Relaxed surfaces of PdCo15Ni2 (P-62m)

Miller indices refer to the conventional cell with roughly a = 4.3 Å, c = 12.1 Å. A slab's termination, or an adsorbate's site, needn't be the most stable one. Unless it was free, the lattice is the bulk crystal's, which may come from another functional.

A (0001) slab (15 Co, 2 Ni and 1 Pd atoms, net moment 29.1 μB), relaxed in r2SCAN with the first 6 atoms held:
18
Lattice="4.331 0 0 -2.1655 3.7507 0 0 0 24.2867" pbc="T T F"
Ni 0 0 11.178
Co 2.165 1.25 11.195
Co 0 2.5 11.195
Co 1.439 0 13.178
Co -0.719 1.246 13.178
Co 1.446 2.505 13.178
Pd 0 0 6.98
Co 2.165 1.25 7.293
Co 0 2.5 7.293
Co 1.447 0 9.188
Co -0.724 1.253 9.188
Co 1.442 2.497 9.188
Ni 0 0 15.181
Co 2.165 1.25 15.181
Co 0 2.5 15.181
Co 1.443 0 17.114
Co -0.722 1.25 17.114
Co 1.444 2.501 17.114

A (11-20) slab (75 Co, 10 Ni and 5 Pd atoms, net moment 147 μB), relaxed in r2SCAN with the first 36 atoms held:
90
Lattice="7.5014 0 0 0 12.0756 0 0 0 23.6781" pbc="T T F"
Co 1.25 0 10.042
Pd 3.751 0 10.042
Co 6.251 0 10.042
Ni 3.751 4.038 10.042
Co 1.25 4.055 10.042
Co 6.251 4.055 10.042
Co 1.25 8.021 10.042
Ni 3.751 8.038 10.042
Co 6.251 8.021 10.042
Co 1.275 2.069 11.471
Co 3.751 2.069 11.514
Co 6.226 2.069 11.471
Co 1.246 6.038 11.488
Co 3.751 6.038 11.48
Co 6.255 6.038 11.488
Co 1.275 10.007 11.471
Co 3.751 10.007 11.514
Co 6.226 10.007 11.471
Pd 0 0 12.207
Co 2.5 0 12.207
Co 5.001 0 12.207
Ni 0 4.038 12.207
Co 2.5 4.055 12.207
Co 5.001 4.055 12.207
Ni 0 8.038 12.207
Co 2.5 8.021 12.207
Co 5.001 8.021 12.207
Co 2.476 2.069 13.636
Co 5.026 2.069 13.636
Co 0 6.038 13.646
Co 2.476 10.007 13.636
Co 5.026 10.007 13.636
Co 0 2.069 13.679
Co 2.505 6.038 13.653
Co 4.997 6.038 13.653
Co 0 10.007 13.679
Co 3.751 2.042 7.271
Co 1.259 2.117 7.274
Co 6.243 2.117 7.274
Co 1.232 6.038 7.313
Co 3.751 6.038 7.27
Co 6.27 6.038 7.313
Co 1.259 9.959 7.274
Co 3.751 10.033 7.271
Co 6.243 9.959 7.274
Pd 0 0 7.674
Co 2.521 0 7.81
Co 4.98 0 7.81
Ni 0 4.055 7.868
Co 2.507 4.063 7.91
Co 4.994 4.063 7.91
Ni 0 8.021 7.868
Co 2.507 8.012 7.91
Co 4.994 8.012 7.91
Co 0 2.037 9.344
Co 2.479 2.057 9.298
Co 5.022 2.057 9.298
Co 2.515 6.038 9.339
Co 4.987 6.038 9.339
Co 0 10.039 9.344
Co 2.479 10.019 9.298
Co 5.022 10.019 9.298
Co 0 6.038 9.353
Ni 3.751 4.034 14.347
Ni 3.751 8.042 14.347
Pd 3.751 0 14.387
Co 1.268 4.041 14.362
Co 6.233 4.041 14.362
Co 1.268 8.035 14.362
Co 6.233 8.035 14.362
Co 1.215 0 14.473
Co 6.286 0 14.473
Co 1.278 2.016 15.811
Co 6.223 2.016 15.811
Co 3.751 2.07 15.848
Co 1.216 6.038 15.798
Co 3.751 6.038 15.786
Co 6.285 6.038 15.798
Co 3.751 10.006 15.848
Co 1.278 10.06 15.811
Co 6.223 10.06 15.811
Co 2.478 4.057 16.389
Co 5.024 4.057 16.389
Co 2.478 8.018 16.389
Co 5.024 8.018 16.389
Co 2.505 0 16.544
Co 4.997 0 16.544
Ni 0 4.007 16.45
Ni 0 8.069 16.45
Pd 0 0 16.835

A (11-21) slab (75 Co, 10 Ni and 5 Pd atoms, net moment 147.6 μB), relaxed in r2SCAN with the first 36 atoms held:
90
Lattice="7.5014 0 0 3.7507 12.2683 0 0 0 24.5841" pbc="T T F"
Co 1.25 3.609 10.347
Ni 3.751 3.592 10.344
Co 6.251 3.609 10.347
Co 5.026 9.597 10.673
Co 7.501 9.59 10.715
Co 9.977 9.597 10.673
Ni 3.751 7.53 11.05
Co 6.251 7.513 11.047
Co 8.752 7.513 11.047
Co 1.275 1.402 11.403
Co 3.751 1.394 11.445
Co 6.226 1.402 11.403
Pd 3.751 11.504 11.762
Co 6.251 11.504 11.762
Co 8.752 11.504 11.762
Co 3.751 5.307 12.113
Co 6.255 5.306 12.12
Co 8.748 5.306 12.12
Co 2.5 3.227 12.478
Co 5.001 3.227 12.478
Ni 7.501 3.21 12.475
Co 3.751 9.207 12.846
Co 6.226 9.215 12.804
Co 8.776 9.215 12.804
Co 2.5 7.13 13.178
Co 5.001 7.13 13.178
Ni 7.501 7.147 13.181
Co 2.476 1.02 13.534
Co 5.026 1.02 13.534
Co 7.501 1.012 13.577
Co 5.001 11.122 13.894
Pd 7.501 11.122 13.894
Co 10.002 11.122 13.894
Co 7.501 4.925 14.244
Co 2.505 4.923 14.251
Co 4.997 4.923 14.251
Co 1.233 2.164 7.275
Co 3.751 2.2 7.258
Co 6.269 2.164 7.275
Pd 3.751 12.194 7.282
Co 2.555 0.106 7.495
Co 4.946 0.106 7.495
Co 3.751 6.057 7.986
Co 6.275 6.061 8.014
Co 8.729 6.061 8.014
Ni 7.502 3.996 8.204
Co 2.484 4.002 8.254
Co 5.018 4.002 8.253
Co 6.196 10.011 8.5
Co 8.809 10.011 8.5
Co 3.752 9.97 8.645
Co 2.499 7.904 8.943
Co 5.005 7.904 8.943
Ni 7.503 7.95 8.883
Co 7.502 1.711 9.287
Co 2.494 1.762 9.26
Co 5.009 1.762 9.26
Pd 7.502 11.846 9.624
Co 4.982 11.881 9.555
Co 10.022 11.881 9.555
Co 2.515 5.686 10.008
Co 4.987 5.686 10.008
Co 7.502 5.69 10.016
Co 1.267 2.833 14.591
Ni 3.75 2.828 14.576
Co 6.234 2.833 14.591
Co 4.992 8.916 14.948
Co 10.01 8.916 14.948
Co 7.501 8.829 14.964
Ni 3.75 6.763 15.247
Co 6.23 6.79 15.293
Co 8.772 6.79 15.292
Co 1.297 0.576 15.648
Co 6.202 0.576 15.648
Co 3.749 0.651 15.706
Co 6.294 10.713 16.072
Co 8.707 10.713 16.072
Co 3.751 4.534 16.35
Co 6.29 4.531 16.347
Co 8.712 4.531 16.347
Pd 3.75 10.758 16.298
Ni 7.501 2.411 16.623
Co 2.475 2.484 16.597
Co 5.026 2.484 16.596
Co 3.751 8.315 17.019
Co 6.209 8.521 17.004
Co 8.795 8.521 17.004
Co 2.475 6.351 17.274
Co 5.026 6.351 17.274
Ni 7.501 6.432 17.329
